Relaxed surfaces of Y2TeO2 (P-3m1)

Miller indices refer to the conventional cell with roughly a = 3.9 Å, c = 7.2 Å. A slab's termination, or an adsorbate's site, needn't be the most stable one. Unless it was free, the lattice is the bulk crystal's, which may come from another functional.

A (01-11) slab (10 O, 5 Te and 10 Y atoms), relaxed in r2SCAN:
25
Lattice="3.9043 0 0 -1.9522 7.9543 0 0 0 29.2899" pbc="T T F"
O 1.952 4.481 7.953
Te 0 0.033 8.13
Y 0 5.418 8.48
Y 1.952 2.475 8.783
O 0 3.386 9.551
O 0 5.969 10.691
Y 1.952 6.933 11.43
Te 1.952 1.406 11.612
Y 0 3.928 11.711
O 1.952 4.903 12.45
O 1.952 7.388 13.758
Y 1.952 0.382 14.564
Te 0 2.875 14.645
Y 1.952 5.367 14.726
O 0 6.316 15.532
O 1.952 0.846 16.839
Y 0 1.822 17.579
Te 1.952 4.343 17.678
Y 0 6.771 17.86
O 1.952 7.735 18.599
O 0 2.363 19.739
Y 1.952 3.274 20.507
Y 0 0.331 20.81
Te 0 5.716 21.16
O 1.952 1.268 21.337

A (01-12) slab (24 O, 12 Te and 24 Y atoms), relaxed in r2SCAN:
60
Lattice="7.8087 0 0 0 9.8777 0 0 0 30.0875" pbc="T T F"
Te 0 9.457 7.399
O 0 6.089 8.223
O 3.904 6.483 8.212
Y 1.84 7.279 8.441
Y 5.969 7.279 8.441
Y 3.904 4.759 9.646
Y 0 4.586 9.72
Te 2.006 2.232 9.811
Te 5.802 2.232 9.811
O 1.946 5.781 10.109
O 5.862 5.781 10.109
O 2.031 8.617 10.305
O 5.777 8.617 10.305
Y 0 9.8 10.569
Y 3.904 9.816 10.822
Y 1.954 7.042 11.949
Y 5.855 7.042 11.949
O 0 8.194 12.259
O 3.904 8.196 12.386
Te 3.904 4.603 12.646
O 0 1.1 12.718
Te 0 4.618 12.708
O 3.904 1.089 12.768
Y 1.936 2.242 13.206
Y 5.873 2.242 13.206
Y 0 9.361 14.269
Y 3.904 9.354 14.358
O 1.943 0.628 14.763
O 5.865 0.628 14.763
Te 1.943 6.945 15.044
Te 5.866 6.945 15.044
O 1.943 3.383 15.324
O 5.865 3.383 15.324
Y 3.904 4.535 15.729
Y 0 4.528 15.819
Y 1.936 1.77 16.882
Y 5.873 1.77 16.882
O 3.904 2.923 17.32
O 0 2.911 17.37
Te 0 9.271 17.38
Te 3.904 9.287 17.442
O 3.904 5.694 17.702
O 0 5.695 17.828
Y 1.954 6.847 18.139
Y 5.855 6.847 18.139
Y 3.904 4.074 19.266
Y 0 4.09 19.518
O 2.031 5.272 19.782
O 5.777 5.272 19.782
O 1.946 8.108 19.979
O 5.862 8.108 19.979
Te 2.006 1.78 20.276
Te 5.802 1.78 20.276
Y 3.904 9.13 20.442
Y 0 9.303 20.367
Y 1.84 6.61 21.646
Y 5.969 6.61 21.646
O 3.904 7.406 21.875
O 0 7.8 21.865
Te 0 4.432 22.688
